Relaxed point defects in TaNC2TcW (P3m1)

Each is one defect in a periodic cell, named by the atoms that it adds and removes. Nearby atoms may have rearranged, and its site needn't be the most stable one. Unless it was free, the lattice is the bulk crystal's, which may come from another functional.

One interstitial H atom (C16HN8Ta8Tc8W8), relaxed in r2SCAN with the lattice free:
49
Lattice="2.9196 5.0569 0 2.9196 -5.0569 0 0 0 -16.9731" pbc="T T T"
N 2.911 -3.373 -15.6
N 1.462 -0.863 -15.6
N 4.382 -0.851 -15.578
N 2.933 1.684 -15.6
Ta 4.382 -2.487 -14.096
Ta 2.964 -0.032 -14.096
Ta 5.799 -0.032 -14.096
Ta 4.382 2.521 -14.094
H 1.462 0.835 -13.926
C 2.895 -3.363 -12.637
C 1.462 -0.882 -12.637
C 4.382 -0.851 -12.626
C 2.949 1.694 -12.637
Tc 0.065 0.028 -11.291
Tc 2.859 0.028 -11.291
Tc 1.462 2.449 -11.291
Tc 4.382 2.521 -11.276
C 2.927 -1.691 -9.856
C 4.382 0.83 -9.856
C 2.917 3.366 -9.856
C 1.462 0.835 -9.84
W 2.926 -0.01 -8.49
W 1.462 2.526 -8.49
W 4.382 2.521 -8.481
W 2.918 5.047 -8.49
C 2.922 -1.693 -7.064
C 1.462 0.835 -7.064
C 4.382 0.835 -7.064
C 2.922 3.364 -7.064
Tc 0.007 -0.005 -5.697
Tc 2.917 -0.005 -5.697
Tc 1.462 2.515 -5.697
Tc 4.382 2.521 -5.69
C 2.921 -3.378 -4.234
C 1.462 -0.852 -4.234
C 4.382 -0.851 -4.234
C 2.923 1.679 -4.234
W 2.923 -0.008 -2.922
W 1.462 2.522 -2.922
W 4.382 2.521 -2.92
W 2.921 5.049 -2.922
N 2.924 -3.38 -1.488
N 4.382 -0.851 -1.488
N 1.462 -0.848 -1.488
N 2.92 1.677 -1.488
Ta 0.004 -0.006 -0.039
Ta 2.92 -0.006 -0.039
Ta 1.462 2.518 -0.039
Ta 4.382 2.521 -0.04
